Relaxed crystal structures

La32RuSb23 (I-4), relaxed in PBEsol:
{"group": "I-4", "cell": {"a": 13.466, "c": 19.225}, "sites": [["Ru", "2a", 0, 0, 0], ["La", "8g", 0.1725, 0.8915, 0.9769], ["La", "8g", 0.1971, 0.8701, 0.4735], ["La", "8g", 0.6971, 0.8763, 0.2241], ["La", "8g", 0.6967, 0.8771, 0.7231], ["La", "8g", 0.9474, 0.8759, 0.8471], ["La", "8g", 0.9451, 0.8749, 0.3498], ["La", "8g", 0.4454, 0.8737, 0.0976], ["La", "8g", 0.4497, 0.8721, 0.5975], ["Sb", "2b", 0, 0, 0.5], ["Sb", "2c", 0, 0.5, 0.25], ["Sb", "2d", 0, 0.5, 0.75], ["Sb", "8g", 0.2488, 0.2479, 0.8747], ["Sb", "8g", 0.0642, 0.6861, 0.9362], ["Sb", "8g", 0.0604, 0.6863, 0.4373], ["Sb", "8g", 0.5644, 0.6866, 0.1865], ["Sb", "8g", 0.5646, 0.6876, 0.6886]]}
